Relaxed structures: P-4m2 InGaSb2(112) [zincblende (110)] on P-3m1 HfS2(0001)

2 cells of InGaSb2(112) on 10 of HfS2(0001), with [1-10] along [1-100]; the film is strained by +1.2% and +0.0% in the plane and −0.2% along its normal. The learned potential PET-MAD placed the film on the substrate, for up to three pairs of terminations. DFT then relaxed up to 6 Å on each side of the interface, with the rest of the substrate held and the rest of the film rigid, and the same atoms of each slab alone.

The interface (20 Ga, 40 Hf, 20 In, 80 S and 40 Sb atoms), relaxed in r2SCAN+rVV10:
200
Lattice="0 6.287 0 -18.1491 0 0 0 0 57.6" pbc="T T F"
S -16.336 1.04 6.701
S -12.706 1.04 6.701
S -9.076 1.04 6.701
S -5.446 1.04 6.701
S -1.817 1.04 6.701
S -14.521 4.183 6.701
S -10.891 4.183 6.701
S -7.261 4.183 6.701
S -3.631 4.183 6.701
S -0.002 4.183 6.701
Hf -16.34 3.13 8.136
Hf -12.71 3.13 8.136
Hf -9.08 3.13 8.136
Hf -5.45 3.13 8.136
Hf -1.82 3.13 8.136
Hf -14.525 6.273 8.136
Hf -10.895 6.273 8.136
Hf -7.265 6.273 8.136
Hf -3.635 6.273 8.136
Hf -0.005 6.273 8.136
S -14.523 2.088 9.571
S -10.893 2.088 9.571
S -7.263 2.088 9.571
S -3.633 2.088 9.571
S -0.003 2.088 9.571
S -16.338 5.232 9.571
S -12.708 5.232 9.571
S -9.078 5.232 9.571
S -5.448 5.232 9.571
S -1.818 5.232 9.571
S -16.334 1.048 12.582
S -12.704 1.048 12.582
S -9.075 1.048 12.582
S -5.445 1.048 12.582
S -1.815 1.048 12.582
S -14.519 4.191 12.582
S -10.889 4.191 12.582
S -7.26 4.191 12.582
S -3.63 4.191 12.582
S 0 4.191 12.582
Hf -14.519 0 14.018
Hf -10.889 0 14.018
Hf -7.26 0 14.018
Hf -3.63 0 14.018
Hf 0 0 14.018
Hf -16.334 3.143 14.018
Hf -12.704 3.143 14.018
Hf -9.075 3.143 14.018
Hf -5.445 3.143 14.018
Hf -1.815 3.143 14.018
S -14.519 2.096 15.454
S -10.889 2.096 15.454
S -7.26 2.096 15.454
S -3.63 2.096 15.454
S 0 2.096 15.454
S -16.334 5.239 15.454
S -12.704 5.239 15.454
S -9.075 5.239 15.454
S -5.445 5.239 15.454
S -1.815 5.239 15.454
S -16.334 1.048 18.467
S -12.704 1.048 18.467
S -9.075 1.048 18.467
S -5.445 1.048 18.467
S -1.815 1.048 18.467
S -14.519 4.191 18.467
S -10.889 4.191 18.467
S -7.26 4.191 18.467
S -3.63 4.191 18.467
S 0 4.191 18.467
Hf -14.519 0 19.903
Hf -10.889 0 19.903
Hf -7.26 0 19.903
Hf -3.63 0 19.903
Hf 0 0 19.903
Hf -16.334 3.143 19.903
Hf -12.704 3.143 19.903
Hf -9.075 3.143 19.903
Hf -5.445 3.143 19.903
Hf -1.815 3.143 19.903
S -14.519 2.096 21.339
S -10.889 2.096 21.339
S -7.26 2.096 21.339
S -3.63 2.096 21.339
S 0 2.096 21.339
S -16.334 5.239 21.339
S -12.704 5.239 21.339
S -9.075 5.239 21.339
S -5.445 5.239 21.339
S -1.815 5.239 21.339
S -16.339 1.034 24.302
S -12.699 1.014 24.302
S -9.08 1.002 24.305
S -5.452 1.014 24.299
S -1.817 1.036 24.31
S -14.519 4.175 24.301
S -10.888 4.172 24.306
S -7.271 4.171 24.301
S -3.627 4.177 24.305
S -0.008 4.178 24.311
Hf -16.334 3.126 25.727
Hf -12.705 3.112 25.724
Hf -9.079 3.096 25.729
Hf -5.45 3.114 25.713
Hf -1.821 3.126 25.744
Hf -14.517 6.272 25.739
Hf -7.263 6.257 25.748
Hf -3.637 6.274 25.745
Hf -0.003 6.279 25.742
Hf -10.893 6.257 25.755
S -14.514 2.076 27.169
S -10.89 2.069 27.165
S -7.263 2.069 27.16
S -3.647 2.078 27.173
S 0.001 2.085 27.194
S -16.338 5.23 27.171
S -12.715 5.209 27.197
S -9.077 5.203 27.21
S -5.443 5.21 27.183
S -1.815 5.23 27.192
Sb -15.751 3.577 30.212
Sb -6.642 3.579 30.22
Sb -11.502 3.34 30.357
Sb -2.392 3.341 30.354
In -9.116 4.746 30.874
In -0.041 4.767 30.944
Ga -13.583 4.804 31.09
Ga -4.476 4.802 31.103
In -15.896 2.12 32.627
In -6.839 2.106 32.62
Sb -13.522 0.582 32.711
Sb -4.449 0.586 32.715
Ga -11.314 2.116 32.715
Ga -2.251 2.129 32.722
Sb -9.169 0.511 32.794
Sb -0.091 0.542 32.827
Sb -11.275 3.671 34.898
Sb -2.206 3.68 34.903
Sb -15.991 3.631 35.019
Sb -6.923 3.623 35.013
In -13.649 5.197 34.978
Ga -9.081 5.226 34.97
In -4.585 5.197 34.978
Ga -0.006 5.226 34.979
Sb -18.099 0.519 37.127
Sb -9.025 0.519 37.127
Ga -15.913 2.086 37.199
In -11.375 2.07 37.2
Ga -6.839 2.086 37.199
In -2.301 2.07 37.2
Sb -13.728 0.52 37.273
Sb -4.654 0.52 37.273
Sb -15.867 3.662 39.362
Sb -6.793 3.662 39.362
Ga -13.681 5.229 39.434
In -9.143 5.214 39.435
Ga -4.607 5.229 39.434
In -0.069 5.214 39.435
Sb -11.496 3.664 39.507
Sb -2.422 3.664 39.507
Sb -13.635 0.519 41.597
Sb -4.561 0.519 41.597
Sb -9.264 0.52 41.742
Sb -0.19 0.52 41.742
In -15.986 2.07 41.669
Ga -11.449 2.086 41.669
In -6.911 2.07 41.669
Ga -2.375 2.086 41.669
Sb -11.403 3.662 43.831
Sb -2.329 3.662 43.831
In -13.754 5.214 43.904
Ga -9.217 5.229 43.904
In -4.679 5.214 43.904
Ga -0.143 5.229 43.904
Sb -16.107 3.664 43.977
Sb -7.032 3.664 43.977
Sb -9.171 0.519 46.066
Sb -0.097 0.519 46.066
Ga -16.06 2.086 46.138
In -11.522 2.07 46.139
Ga -6.986 2.086 46.138
In -2.447 2.07 46.139
Sb -13.875 0.52 46.212
Sb -4.801 0.52 46.212
Sb -15.999 3.705 48.273
Sb -6.924 3.705 48.273
Sb -11.614 3.719 48.412
Sb -2.54 3.719 48.412
Ga -13.811 5.264 48.419
Ga -4.736 5.264 48.419
In -9.264 5.293 48.471
In -0.189 5.293 48.471
Ga -11.584 1.645 50.032
Ga -2.509 1.645 50.032
In -16.064 1.603 50.103
In -6.989 1.603 50.103
Sb -13.697 0.231 50.78
Sb -4.622 0.231 50.78
Sb -9.417 0.432 50.933
Sb -0.342 0.432 50.933

The strained slab of P-4m2 InGaSb2(112) [zincblende (110)] alone (20 Ga, 20 In and 40 Sb atoms), relaxed in r2SCAN+rVV10:
80
Lattice="0 6.287 0 -18.1491 0 0 0 0 34.56" pbc="T T F"
Sb -15.752 3.539 6.895
Sb -6.677 3.539 6.896
Sb -11.472 3.33 7.053
Sb -2.399 3.329 7.052
In -9.105 4.702 7.736
In -0.032 4.702 7.736
Ga -13.583 4.746 7.809
Ga -4.508 4.747 7.809
In -15.885 2.086 9.343
In -6.81 2.086 9.344
Sb -13.531 0.525 9.437
Sb -4.456 0.526 9.438
Ga -11.336 2.079 9.415
Ga -2.263 2.08 9.415
Sb -9.159 0.513 9.57
Sb -0.086 0.513 9.57
Sb -11.287 3.633 11.617
Sb -2.214 3.633 11.617
Sb -15.993 3.602 11.746
Sb -6.918 3.601 11.746
In -13.653 5.171 11.72
Ga -9.088 5.192 11.715
In -4.579 5.172 11.72
Ga -0.014 5.192 11.715
Sb -18.11 0.493 13.859
Sb -9.036 0.493 13.859
In -11.386 2.044 13.931
In -2.312 2.044 13.931
Ga -15.924 2.06 13.931
Ga -6.85 2.06 13.931
Sb -13.739 0.494 14.004
Sb -4.665 0.494 14.004
Sb -15.878 3.636 16.093
Sb -6.804 3.636 16.093
Sb -11.508 3.637 16.239
Sb -2.433 3.637 16.239
Ga -13.692 5.203 16.166
In -9.154 5.188 16.166
Ga -4.618 5.203 16.166
In -0.08 5.188 16.166
Sb -13.646 0.493 18.328
Sb -4.572 0.493 18.328
In -15.997 2.044 18.401
In -6.922 2.044 18.401
Ga -11.46 2.06 18.4
Ga -2.386 2.06 18.4
Sb -9.276 0.494 18.474
Sb -0.201 0.494 18.474
Sb -11.414 3.636 20.563
Sb -2.34 3.636 20.563
In -13.765 5.188 20.636
Ga -9.229 5.203 20.635
In -4.691 5.188 20.636
Ga -0.154 5.203 20.635
Sb -16.118 3.637 20.708
Sb -7.044 3.637 20.708
Sb -9.182 0.493 22.798
Sb -0.108 0.493 22.798
Sb -13.886 0.494 22.943
Sb -4.812 0.494 22.943
In -11.533 2.044 22.87
In -2.459 2.044 22.87
Ga -16.071 2.06 22.87
Ga -6.997 2.06 22.87
Sb -16.01 3.679 25.005
Sb -6.935 3.679 25.005
Sb -11.625 3.693 25.144
Sb -2.551 3.693 25.144
Ga -13.822 5.237 25.151
Ga -4.747 5.237 25.151
In -9.275 5.266 25.203
In -0.2 5.266 25.203
In -16.075 1.577 26.835
Ga -11.595 1.619 26.763
In -7 1.577 26.835
Ga -2.52 1.619 26.763
Sb -13.708 0.205 27.511
Sb -4.633 0.205 27.511
Sb -9.428 0.406 27.665
Sb -0.353 0.406 27.665
